Relaxed structures: Au3Sr on amorphous ZrO2

The learned potential PET-MAD made the oxide and the electrode by melting and quenching. DFT then relaxed the atoms toward forces of 0.1 eV/Å.

A periodic stack of oxide and electrode (Au34O84Sr11Zr42), relaxed in r2SCAN:
171
Lattice="10.5 0 0 0 10.5 0 0 0 25.3682" pbc="T T T"
O 8.412 1.105 0.06
Zr 4.484 6.662 0.081
Zr 3.237 2.95 0.214
Zr 3.523 9.873 0.155
Zr 0.94 6.348 0.354
Zr 9.165 9.66 0.806
O 7.827 7.863 0.914
Zr 9.889 2.756 1.055
Zr 6.573 1.387 1.172
O 3.137 0.981 1.323
O 5.088 3.072 1.339
O 0.3 4.633 1.285
O 0.043 8.121 1.308
O 4.616 8.447 1.313
O 10.491 0.724 1.432
O 7.841 3.181 1.582
Zr 6.553 4.767 1.952
O 4.786 6.029 2
O 7.49 10.143 1.953
O 2.555 3.31 2.17
O 1.97 6.468 2.271
O 2.359 9.191 2.372
Zr 6.972 8.228 2.649
Zr 1.597 0.544 2.689
O 7.511 6.175 3.026
Zr 3.665 7.58 2.995
O 5.792 1.329 3.102
O 10.385 2.837 3.136
Zr 1.232 4.499 3.289
Zr 0.581 7.954 3.33
Zr 4.199 2.776 3.388
O 10.368 6.038 3.726
O 8.691 8.368 3.7
O 5.821 4.117 3.778
O 0.345 9.954 3.916
O 5.399 7.977 3.977
O 2.712 1.406 4.151
O 8.516 1.059 4.316
O 3.125 4.452 4.355
O 2.275 7.681 4.542
Zr 8.71 6.538 4.833
Zr 6.537 0.987 5.001
Zr 9.456 2.726 5.095
O 8.484 4.569 5.219
O 0.785 3.827 5.316
O 4.929 10.15 5.29
O 4.848 2.279 5.398
Zr 9.48 9.99 5.513
O 10.271 7.891 5.602
Zr 6.346 4.377 5.689
O 6.844 6.527 5.84
O 7.446 9.7 5.793
Zr 3.331 0.685 6.021
O 7.3 2.584 6.116
Zr 5.728 8.399 6.153
O 10.088 1.272 6.335
Zr 2.605 4.173 6.289
O 1.863 9.931 6.387
Zr 1.831 7.87 6.548
O 3.929 7.769 6.67
O 4.756 4.532 6.932
O 2.69 2.306 7.136
O 2.077 5.888 7.105
Sr 5.117 2.459 8.396
Au 4.698 9.995 8.414
Sr 0.803 1.223 8.453
Sr 4.263 6.274 8.617
Au 9.79 8.989 8.604
Au 6.893 8.355 8.862
Au 2.026 8.653 9.492
Au 7.612 5.821 9.744
Au 2.516 4.023 9.997
Au 0.028 6.574 9.983
Au 8.003 0.293 10.1
Au 7.667 3.13 10.158
Au 10.324 3.82 10.171
Au 3.292 0.42 10.643
Au 5.134 4.04 11.07
Au 8.589 8.138 11.2
Au 2.422 6.666 11.425
Sr 5.23 8.531 11.601
Au 5.75 1.291 11.716
Au 9.53 1.829 12.023
Sr 0.755 9.626 12.296
Sr 2.455 2.859 12.744
Sr 7.76 5.257 12.809
Au 10.406 6.803 12.916
Au 7.716 10.165 12.876
Au 4.243 5.647 13.147
Au 3.68 -0.001 13.397
Au 5.599 3.268 13.855
Au 10.115 3.411 14.108
Au 2.917 8.006 14.397
Au 1.678 5.496 14.56
Au 5.733 7.403 14.581
Au 9.633 0.534 14.69
Au 1.785 0.154 15.498
Au 6.928 1.232 15.548
Au 4.187 1.685 15.637
Au 7.561 9.149 15.581
Au 7.633 3.813 15.783
Au 1.813 3.023 15.874
Sr 0.005 8.058 15.929
Au 7.641 6.468 16.333
Au 10.159 4.949 16.419
Sr 4.394 4.976 16.386
Sr 4.6 9.275 16.96
Sr 9.983 1.778 17.577
O 4.249 6.982 18.142
O 10.243 7.873 18.51
O 5.324 4.545 18.752
O 4.641 0.281 18.947
Zr 9.88 5.942 18.913
Zr 6.21 6.68 18.907
O 6.524 8.678 18.874
O 0.964 0.49 19.21
O 1.513 5.695 19.253
O 9.908 3.529 19.351
O 7.903 5.601 19.53
O 7.16 1.904 19.586
O 2.63 2.573 19.678
O 2.387 8.797 19.734
Zr 3.12 6.903 19.839
Zr 0.245 9.271 19.825
Zr 6.48 10.423 19.848
Zr 2.949 0.53 20.022
Zr 4.534 3.461 20.176
Zr 7.931 3.602 20.225
O 8.775 9.891 20.262
Zr 1.181 3.949 20.379
O 5.141 6.897 20.603
O 3.222 4.833 20.95
O 10.252 5.387 21.114
O 4.459 1.67 21.334
O 6.124 3.957 21.386
O 5.337 9.74 21.37
O 0.172 8.662 21.826
O 2.107 0.104 21.876
O 8.75 3.237 21.981
O 2.985 7.303 21.988
Zr 8.776 9.531 22.286
O 1.305 3.441 22.393
Zr 5.238 7.96 22.416
O 7.375 8.064 22.38
O 7.262 0.47 22.455
Zr 5.125 0.754 23.021
O 9.967 0.752 22.963
Zr 2.83 5.179 23.013
Zr 1.933 8.748 22.993
Zr 9.777 4.941 23.073
O 7.771 5.505 23.068
O 4.716 6.022 23.278
Zr 1.391 1.419 23.424
Zr 6.033 4.384 23.404
O 4.001 9.451 23.417
Zr 8.377 1.923 23.514
O 1.082 6.013 23.572
O 4.064 3.676 23.676
O 6.41 2.452 23.949
O 3.384 1.352 24.107
O 8.977 8.977 24.288
Zr 7.784 7.192 24.37
O 5.811 7.871 24.4
O 9.424 3.421 24.459
O 1.546 10.075 24.488
O 9.543 6.228 24.772
O 2.683 7.773 24.908
O 1.268 2.498 25.146
O 5.44 0.318 25.25
O 2.875 5.164 25.258
O 6.333 5.404 25.324

A periodic stack of oxide and electrode (Au34O84Sr11Zr42), relaxed in r2SCAN:
171
Lattice="10.5 0 0 0 10.5 0 0 0 25.5845" pbc="T T T"
Zr 2.132 3.571 0.293
Zr 6.726 6.092 0.279
O 5.771 10.164 0.311
Zr 7.102 1.41 0.445
O 2.986 1.718 0.6
Zr 9.391 3.753 0.646
O 0.676 4.946 1.055
O 0.089 7.746 1.233
O 2.833 6.98 1.27
Zr 9.007 9.276 1.406
O 0.243 2.493 1.529
O 8.596 5.583 1.467
O 7.679 3.206 1.586
Zr 1.97 8.933 1.747
O 5.698 1.645 2.026
O 3.361 3.853 1.989
O 5.793 5.503 1.99
O 0.315 10.118 2.138
O 8.323 0.564 2.272
O 3.429 10.28 2.403
Zr 3.796 1.874 2.627
Zr 10.466 6.156 2.629
O 8.04 8.131 2.645
Zr 3.743 5.782 2.685
Zr 10.384 1.356 3.145
Zr 7.348 4.65 3.119
O 1.726 5.524 3.635
O 6.025 9.827 3.569
O 1.918 1.736 3.721
O 4.659 7.35 3.693
O 2.269 8.373 3.662
Zr 6.893 1.226 3.875
O 9.289 5.019 3.884
O 8.792 2.363 4.028
O 6.192 3.367 4.023
Zr 4.126 9.41 4.172
O 10.293 7.431 4.274
Zr 7.192 8.411 4.441
O 4.605 1.29 4.492
O 4.068 4.858 4.572
O 7.036 6.223 4.624
O 8.089 10.158 5.017
O 0.04 0.736 5.258
Zr 2.03 4.703 5.499
Zr 1.428 7.863 5.502
Zr 4.991 6.422 5.615
Zr 9.145 6.083 5.664
O 2.882 9.933 5.733
Zr 1.932 1.348 5.765
O 0.618 3.225 5.793
O 5.435 8.455 5.823
O 6.972 1.956 5.885
Zr 5.229 3.095 5.902
Zr 9.101 2.561 6.056
O 3.138 3.018 6.101
O 3.026 6.682 6.128
O 0.595 6.003 6.247
O 8.338 7.854 6.234
O 8.618 4.438 6.73
Zr 9.223 9.777 6.684
O 5.649 4.894 6.757
O 0.479 8.956 6.794
O 9.18 1.175 7.474
Sr 4.588 9.771 7.748
Au 2.381 1.535 8.692
Au 5.216 2.203 8.682
Sr 7.174 5.04 8.697
Au 8.239 8.81 9.35
Sr 9.597 1.154 9.797
Au 2.702 7.753 9.85
Au 4.275 5.504 10.146
Au 5.502 7.981 10.219
Au 6.425 0.056 10.646
Au 0.337 8.823 10.707
Au 1.434 3.112 10.899
Au 6.846 2.947 10.969
Au 8.985 6.718 11.019
Au 4.134 3.031 11.222
Au 9.34 3.982 11.201
Sr 3.228 10.313 11.511
Sr 1.768 5.972 12.402
Au 0.374 0.449 12.574
Au 8.155 1.084 12.685
Sr 6.221 5.591 12.849
Au 5.912 9.092 12.968
Au 5.391 1.409 13.17
Au 0.419 3.126 13.569
Au 9.418 5.517 13.668
Sr 9.088 8.688 13.736
Au 3.086 2.66 13.933
Au 4.066 7.574 14.199
Au 1.757 9.083 14.15
Au 8.403 2.767 14.958
Au 3.488 5.1 15.113
Au 7.022 0.237 15.286
Au 10.427 0.953 15.332
Au 5.68 3.292 15.299
Au 6.629 7.924 15.568
Au 7.582 5.258 15.779
Sr 4.04 10.402 16.047
Sr 0.6 4.511 16.4
Au 9.305 7.171 16.511
Au 2.57 7.267 16.615
Au 0.52 9.182 16.739
Au 3.403 2.992 17.032
Au 1.589 1.029 17.565
Sr 5.341 5.647 17.807
Sr 8.439 1.43 17.92
O 4.393 10.06 18.445
O 7.749 9.396 18.478
O 0.845 5.242 18.725
O 5.799 3.569 19.172
Zr 9.537 8.762 19.165
Zr 2.171 6.707 19.341
O 8.775 3.493 19.421
O 3.563 5.231 19.521
Zr 6.049 9.66 19.467
O 9.658 0.295 19.659
O 1.099 8.516 19.742
Zr 2.739 10.021 19.811
Zr 3.948 3.327 19.91
O 9.008 6.7 19.888
Zr 10.035 4.886 20.148
O 3.547 8.009 20.206
O 6.926 0.829 20.368
O 2.8 1.622 20.374
O 6.282 7.919 20.483
Zr 7.129 3.528 20.716
O 4.636 10.108 21.097
O 1.243 6.316 21.325
O 9.252 8.903 21.313
Zr 8.821 0.417 21.468
O 5.338 2.782 21.647
O 0.523 3.739 21.628
O 6.222 5.21 21.573
O 1.582 10.23 21.597
Zr 7.855 6.788 21.659
O 8.611 4.737 21.755
O 3.154 3.751 21.937
Zr 4.676 8.079 21.964
Zr 1.824 1.707 22.179
O 7.858 2.283 22.205
Zr 0.79 8.348 22.245
Zr 5.695 0.891 22.402
O 10.268 1.39 22.53
Zr 1.843 4.947 22.805
O 9.529 6.917 22.83
O 7.32 10.23 22.821
O 4.035 6.211 22.919
O 2.751 8.253 22.942
O 6.559 7.563 22.994
Zr 9.427 3.248 23.135
Zr 5.005 4.4 23.11
O 3.386 1.206 23.303
O 4.94 9.556 23.537
O 1.084 3.266 24.039
O 0.242 8.691 24.112
O 1.498 6.286 24.332
O 5.749 1.694 24.377
O 6.376 4.732 24.522
O 9.435 4.881 24.478
Zr 6.775 9.043 24.457
O 3.412 4.458 24.611
Zr 3.283 7.304 24.736
Zr 10.045 6.903 24.776
O 8.673 2.402 24.891
Zr 4.043 0.357 25.053
O 5.295 7.372 25.345
O 8.106 7.649 25.416
O 8.23 10.249 25.398
O 2.855 9.21 25.494

A periodic stack of oxide and electrode (Au34O84Sr11Zr42), relaxed in r2SCAN:
171
Lattice="10.5 0 0 0 10.5 0 0 0 24.931" pbc="T T T"
O 5.61 2.374 0.045
Zr 7.651 9.439 0.019
O 3.042 2.099 0.076
Zr 4.04 4.066 0.215
O 5.728 5.34 0.223
Zr 7.751 2.125 0.43
O 9.64 3.128 0.377
O 1.784 8.139 0.44
O 9.713 8.639 0.549
O 0.954 0.725 0.819
O 8.765 0.454 1.114
O 3.076 5.585 1.142
O 6.218 0.197 1.196
O 8.083 5.828 1.152
O 0.259 5.806 1.424
O 3.523 10.294 1.351
O 1.38 3.316 1.739
Zr 6.066 6.674 1.761
O 4.682 8.115 1.858
O 7.416 8.285 1.857
Zr 9.387 7.263 2.082
Zr 2.623 1.605 2.174
O 7.594 3.132 2.226
Zr 2.567 8.598 2.237
O 4.098 3.411 2.278
Zr 9.772 3.994 2.294
Zr 10.113 0.141 2.604
Zr 2.419 4.805 2.958
Zr 5.501 9.778 2.994
O 0.19 8.498 3.115
O 1.74 10.458 3.125
O 10.058 2.081 3.276
Zr 5.889 2.48 3.254
O 2.4 6.869 3.333
O 4.335 0.989 3.385
O 9.004 5.639 3.408
O 5.957 6.206 3.623
O 6.784 0.8 3.872
O 0.551 4.434 4.013
O 3.742 8.999 4.12
O 2.415 2.397 4.207
O 9.135 10.102 4.283
O 6.438 8.898 4.561
O 3.213 5.005 4.849
O 5.731 3.33 4.944
Zr 2.777 0.168 5.062
Zr 0.529 2.584 5.177
Zr 9.613 5.623 5.309
Zr 2.886 7.163 5.285
O 8.745 7.511 5.305
Zr 6.508 7.017 5.389
O 0.811 0.635 5.534
Zr 10.414 8.856 5.477
Zr 7.608 10.292 5.634
O 0.761 6.765 5.733
O 7.531 5.328 5.883
O 2.005 8.932 5.948
Zr 3.701 3.296 5.961
O 9.455 3.613 6.155
O 3.876 1.258 6.303
O 4.652 6.864 6.258
O 7.177 1.492 6.593
O 1.788 3.307 6.647
Zr 7.147 3.513 6.686
O 9.269 9.692 6.839
O 5.118 3.691 7.377
Au 6.362 8.721 7.832
Sr 5.284 1.202 8.382
Sr 0.279 3.499 8.577
Sr 4.827 5.739 8.793
Au 7.84 4.687 9.167
Sr 9.036 9.499 9.234
Au 2.803 8.095 9.728
Au 8.303 2.027 9.91
Au 2.906 0.254 10.168
Au 2.983 3.003 10.194
Au 7.234 7.127 10.393
Au 5.287 9.215 10.378
Au 2.02 5.631 10.515
Au 9.811 6.16 10.492
Au 5.898 3.239 10.73
Au 0.4 0.923 10.957
Au 0.558 8.506 11.357
Au 0.3 3.756 11.745
Au 6.776 0.534 11.823
Au 4.173 4.916 12.151
Au 9.078 1.804 12.738
Sr 3.984 1.69 12.839
Sr 7.886 4.891 12.822
Sr 3.507 8.17 12.751
Au 6.763 8.328 12.767
Au 9.457 7.733 13.545
Au 0.972 5.804 13.572
Au 0.632 10.035 13.638
Au 1.095 2.281 14.011
Au 7 2.047 14.415
Au 8.32 10.105 14.396
Au 5.265 4.061 14.521
Au 3.426 5.959 14.708
Au 5.524 9.799 14.804
Au 2.769 0.051 15.205
Au 9.315 3.102 15.552
Au 9.416 5.761 15.586
Au 4.692 1.79 15.966
Sr 1.044 8.028 16.216
Au 4.313 7.901 16.441
Au 8.226 8.164 16.396
Sr 2.045 3.93 16.479
Au 0.15 0.771 16.573
Sr 6.548 5.492 16.932
Sr 7.517 1.274 17.583
O 1.673 6.054 17.865
O 4.179 4.594 18.122
O 2.552 9.643 18.345
Zr 4.615 9.759 18.546
O 5.075 1.355 18.597
O 7.004 3.631 18.591
O 10.395 8.274 18.6
O 6.722 9.669 18.724
Zr 3.526 6.432 18.751
Zr 0.798 10.096 19.072
Zr 8.229 8.481 19.247
Zr 5.015 3.175 19.327
O 9.821 4.542 19.362
O 7.13 6.313 19.386
Zr 0.465 6.378 19.446
O 4.86 7.841 19.501
O 1.328 1.562 19.826
Zr 7.917 4.566 20.128
O 2.14 7.323 20.178
O 9.234 10.176 20.167
Zr 0.415 3.143 20.514
O 1.455 4.866 20.644
O 4.268 5.482 20.644
O 9.416 7.065 20.615
O 4.075 10.162 20.644
O 3.647 2.749 20.78
O 6.295 3.608 20.99
Zr 5.799 6.779 21.033
O 1.458 9.858 21.034
O 9.113 2.69 21.225
O 6.867 0.946 21.332
O 7.173 8.48 21.255
Zr 2.685 0.972 21.543
Zr 8.82 0.711 21.899
Zr 5.672 9.828 21.886
Zr 2.936 4.488 22.049
O 7.457 5.809 22.026
Zr 2.553 8.256 21.958
O 4.603 7.994 22.146
O 1.581 2.721 22.286
Zr 9.036 7.52 22.519
O 4.58 1.078 22.741
Zr 6.076 2.541 22.668
O 2.608 6.381 22.888
O 0.663 7.968 23.003
O 4.566 3.947 23.127
O 9.082 9.489 23.141
O 10.499 1.051 23.314
O 2.533 10.047 23.297
O 7.551 0.928 23.702
O 7.549 3.5 23.714
O 9.745 5.926 23.68
O 5.77 9.537 23.899
O 7.537 7.54 24.011
O 1.97 4.345 24.111
Zr 7.664 5.444 24.183
Zr 0.55 9.727 24.206
Zr 0.961 2.502 24.502
Zr 1.22 6.317 24.496
Zr 4.607 0.501 24.776

A periodic stack of oxide and electrode (Au34O84Sr11Zr42), relaxed in r2SCAN:
171
Lattice="10.5 0 0 0 10.5 0 0 0 25.8301" pbc="T T T"
O 7.792 0.095 0.134
O 5.698 3.903 0.084
Zr 7.327 5.339 0.161
Zr 6.337 1.875 0.333
O 8.197 3.189 0.27
Zr 3.563 9.639 0.444
Zr 3.757 6.08 0.567
O 10.042 1.404 0.991
O 8.026 7.329 1.116
O 10.037 9.175 1.333
O 0.088 3.905 1.369
O 2.244 0.143 1.493
O 3.174 7.843 1.487
O 4.737 1.567 1.708
O 2.892 4.383 1.853
O 0.089 6.694 1.944
O 5.225 9.274 1.958
O 7.218 1.736 2.231
O 7.601 4.714 2.159
O 5.049 6.196 2.224
Zr 8.862 2.999 2.27
Zr 0.53 0.244 2.455
Zr 1.127 5.109 2.698
Zr 9.13 7.909 2.929
Zr 3.483 2.545 2.966
Zr 6.081 0.27 3.198
Zr 4.229 7.877 3.316
O 7.944 9.605 3.316
O 1.741 1.637 3.6
O 9.691 1.566 3.601
Zr 6.281 5.273 3.577
O 9.945 4.144 3.784
O 2.486 6.549 3.804
O 4.817 3.807 3.991
O 0.023 9.344 4.008
O 7.626 6.819 4.077
O 4.55 1.216 4.318
O 2.079 3.97 4.435
O 2.962 9.002 4.525
O 10.186 6.79 4.629
O 5.54 9.131 4.553
O 7.099 1.12 4.914
O 7.307 4.08 4.932
O 5.039 6.501 4.899
Zr 8.844 0.098 5.007
Zr 0.417 2.701 4.973
Zr 1.405 7.818 5.191
Zr 3.443 5.181 5.419
Zr 8.932 5.293 5.51
Zr 5.772 2.583 5.686
Zr 6.811 7.855 5.905
O 10.196 1.19 6.118
Zr 4.236 9.958 6.072
O 8.24 9.186 6.239
O 10.328 4.158 6.386
O 2.115 6.258 6.415
O 4.365 3.871 6.606
O 7.835 6.374 6.739
O 4.845 1.14 6.891
O 5.417 8.7 7.123
Au 1.976 9.05 7.659
Au 7.485 2.869 8.063
Sr 10.068 0.506 8.495
Sr 0.963 5.27 8.528
Sr 4.52 2.61 8.849
Sr 5.847 8.848 9.582
Au 3.018 7.669 9.917
Au 0.272 8.046 9.887
Au 2.989 10.459 9.867
Au 1.553 2.261 10.146
Au 9.546 3.339 10.317
Au 4.422 5.427 10.334
Au 8.285 6.966 10.341
Au 7.003 4.355 10.577
Au 7.354 1.543 10.693
Au 8.724 9.635 10.964
Au 1.602 6.088 11.774
Au 5.225 0.36 11.971
Au 6.159 6.537 12.153
Au 10.111 1.131 12.29
Au 1.101 3.543 12.645
Sr 2.017 9.28 12.646
Sr 4.482 3.433 13.013
Sr 9.132 5.543 13.054
Au 7.468 1.738 13.534
Au 3.71 6.647 13.648
Au 5.704 8.723 13.735
Au 1.754 1.632 14.498
Au 4.243 0.394 14.597
Au 9.664 0.066 14.867
Au 6.322 6.309 15.037
Au 8.293 8.157 15.045
Au 9.512 2.961 15.123
Au 6.812 3.674 15.444
Au 1.43 4.205 15.655
Au 1.888 6.975 15.673
Au 6.839 0.11 15.81
Au 4.111 4.787 15.828
Au 2.057 9.723 15.797
Au 10.393 8.55 16.914
Sr 4.757 8.329 17.041
Sr 9.008 5.714 17.256
Sr 4.66 1.986 17.377
Sr 0.699 1.433 17.581
Au 7.888 8.901 17.967
O 6.406 2.125 19.146
O 7.374 5.464 19.174
O 4.913 7.116 19.159
O 3.019 1.63 19.296
O 4.801 10.105 19.414
O 10.445 2.559 19.525
O 10.321 6.12 19.51
O 1.097 10.332 19.535
Zr 0.373 8.088 19.575
Zr 6.715 0.161 19.848
O 4.632 4.341 19.952
Zr 6.737 7.189 20.023
Zr 6.622 3.841 20.088
O 2.377 8.044 20.064
O 2.138 4.784 20.268
Zr 3.103 10.232 20.441
Zr 0.114 4.305 20.472
Zr 3.621 6.321 20.474
O 8.532 1.032 20.718
Zr 3.21 3.042 20.702
Zr 0.05 0.79 20.932
O 7.056 8.935 20.996
O 9.886 9.014 21.092
O 8.512 3.924 21.245
O 5.414 6.464 21.599
O 1.22 2.41 21.68
O 6.276 0.63 21.855
O 3.661 1.26 21.862
O 8.228 6.816 21.949
O 6.127 3.296 21.991
O 1.512 10.31 22.155
O 4.058 9.148 22.331
O 0.263 4.983 22.398
O 2.986 6.822 22.449
Zr 7.832 1.963 22.49
Zr 8.38 8.806 22.494
O 3.322 3.853 22.631
Zr 8.765 5.178 22.995
O 8.944 0.222 23.224
Zr 4.987 0.281 23.391
Zr 2.092 8.753 23.371
Zr 2.225 1.851 23.501
Zr 4.962 7.268 23.459
O 9.07 3.134 23.631
Zr 1.914 5.433 23.657
O 0.717 7.166 23.681
O 6.418 8.771 23.682
Zr 5.157 3.757 23.772
O 6.888 5.119 23.915
O 6.559 1.875 24.109
O 2.967 10.485 24.339
O 4.142 2.105 24.373
O 4.038 5.463 24.405
O 0.483 1.326 24.481
O 1.523 3.601 24.525
O 8.824 8.452 24.664
O 3.56 8.053 24.784
O 9.28 5.562 25.06
O 0.91 9.125 25.101
Zr 10.235 3.054 25.332
Zr 9.747 10.38 25.262
O 5.808 6.929 25.544
O 5.354 10.331 25.45
O 1.759 6.075 25.711
Zr 10.477 7.325 25.731
Zr 6.968 8.76 25.754

A periodic stack of oxide and electrode (Au34O84Sr11Zr42), relaxed in r2SCAN:
171
Lattice="10.5 0 0 0 10.5 0 0 0 25.7672" pbc="T T T"
Zr 1.734 2.487 0.19
Zr 9.283 0.249 0.283
Zr 1.736 8.021 0.306
Zr 7.033 2.865 0.587
Zr 9.47 5.567 0.599
O 2.952 3.913 0.773
O 0.382 9.56 0.835
O 5.553 9.576 0.969
O 2.851 0.932 1.136
O 5.93 6.902 1.104
O 0.401 3.981 1.202
O 3.229 6.389 1.22
O 0.569 6.571 1.248
O 0.225 1.491 1.372
O 5.56 1.666 1.64
O 5.542 4.257 1.643
O 8.272 4.22 1.7
O 8.223 9.428 1.729
O 8.137 1.482 1.795
O 8.565 6.714 2.043
Zr 4.354 8.012 1.992
Zr 1.871 5.157 2.232
O 2.485 8.808 2.178
Zr 1.503 0.111 2.445
Zr 6.687 0.049 2.514
Zr 6.844 5.723 2.634
Zr 9.733 2.719 2.833
Zr 4.969 3.015 3.317
Zr 8.947 8.225 3.359
O 5.158 9.335 3.449
O 3.181 4.146 3.492
O 4.967 6.612 3.554
O 10.494 9.557 3.648
O 0.898 1.81 3.738
O 0.022 4.402 3.713
O 3.55 1.61 3.752
O 2.126 6.49 3.926
O 6.661 4.153 4.012
O 5.988 1.265 4.203
O 7.461 6.934 4.239
O 7.611 9.519 4.303
O 8.864 1.598 4.439
O 2.14 10.25 4.547
O 10.185 7.174 4.748
Zr 4.132 0.045 5.028
Zr 5.909 8.022 4.957
Zr 1.593 8.282 5.016
Zr 2.364 2.61 5.217
Zr 3.595 5.675 5.169
Zr 10.492 0.494 5.378
O 3.74 8.379 5.402
O 4.589 3.837 5.493
Zr 10.481 5.36 5.514
Zr 7.329 0.762 5.726
O 1.899 4.471 5.779
Zr 6.652 4.447 6.077
O 8.69 4.606 6.105
O 5.523 6.353 6.14
O 5.826 9.793 6.21
O 3.564 1.367 6.395
O 0.779 2.016 6.356
O 0.544 9.297 6.376
O 6.845 2.475 6.716
O 8.958 0.365 6.809
Au 1.959 6.648 7.415
Sr 9.252 2.626 7.929
Sr 4.734 7.983 8.205
Sr 4.775 2.132 8.337
Sr 9.842 8.917 8.426
Au 10.313 5.566 8.631
Au 6.237 4.913 8.959
Au 3.505 5.115 9.159
Au 1.556 0.896 9.629
Au 7.012 10.036 9.685
Au 2.106 8.706 9.978
Au 8.495 4.705 10.468
Au 6.879 7.28 10.491
Au 7.05 2.253 10.602
Au 0.314 3.181 10.584
Au 4.317 10.341 10.648
Au 9.379 0.58 10.967
Au 3.072 3.046 10.982
Sr 1.288 5.993 11.463
Au 4.188 7.714 11.745
Au 10.114 8.614 11.973
Au 5 1.795 12.547
Sr 5.428 4.944 12.464
Au 8.503 6.346 12.621
Sr 1.876 0.159 12.694
Sr 6.832 9.656 12.821
Sr 8.917 2.998 13.181
Au 1.602 3.291 13.278
Au 3.116 7.003 14.265
Au 0.128 7.126 14.334
Au 6.162 1.997 14.963
Au 3.43 1.729 15.292
Au 5.637 7.609 15.27
Au 3.004 4.505 15.394
Au 8.158 6.049 15.363
Au 3.244 9.452 15.434
Au 0.635 1.792 15.469
Au 0.206 4.537 15.462
Au 0.384 9.589 15.492
Au 5.673 4.77 15.6
Au 8.176 8.727 15.644
Au 8.557 0.863 15.749
Au 8.199 3.507 16.166
Sr 1.151 6.859 17.325
Sr 5.799 10.307 17.371
O 2.208 0.332 19.118
O 10.076 6.566 19.221
O 2.571 7.339 19.236
O 6.702 1.103 19.267
O 10.084 2.449 19.634
O 1.561 4.304 19.565
O 8.135 4.115 19.678
O 4.547 4.835 19.751
O 6.525 6.93 19.833
O 4.793 9.674 19.827
Zr 1.566 2.011 19.878
Zr 2.752 9.137 20.119
Zr 8.137 2.099 20.179
Zr 10.081 4.744 20.165
Zr 6.394 5.038 20.35
Zr 2.91 5.672 20.429
O 3.418 2.25 20.686
Zr 5.183 1.108 20.799
Zr 9.806 7.806 20.816
O 8.131 8.914 20.806
O 0.768 9.249 20.757
O 6.396 2.827 21.144
Zr 5.999 8.337 21.066
O 1.016 6.436 21.51
O 8.849 6.113 21.629
O 4.117 7.434 21.568
O 1.231 1.516 21.923
O 6.286 10.306 21.896
O 8.745 1.229 21.984
O 10.436 3.946 21.969
O 2.96 9.703 22.086
O 2.695 4.571 22.175
O 6.17 5.233 22.327
O 4.741 1.765 22.707
Zr 2.911 2.617 22.793
O 9.853 8.755 22.804
Zr 8.122 9.845 22.772
Zr 0.994 10.051 22.765
O 6.946 7.946 23.018
O 8.061 3.67 23.093
Zr 1.08 5.365 23.211
Zr 6.02 3.279 23.281
Zr 9.723 2.556 23.391
Zr 7.899 5.82 23.394
Zr 3.601 8.146 23.573
O 1.183 3.299 24.121
O 4.211 3.921 24.114
O 10.293 0.604 24.154
O 9.83 5.292 24.338
O 1.886 9.101 24.316
O 4.894 9.536 24.273
O 2.207 6.606 24.384
O 2.897 1.427 24.508
O 4.99 6.84 24.493
O 7.824 9.832 24.812
O 6.046 1.821 24.887
O 6.584 4.491 25.022
O 8.053 6.842 25.182
Zr 6.471 8.19 25.217
O 8.786 2.3 25.26
Zr 4.52 0.606 25.535
Zr 4.566 5.185 25.672
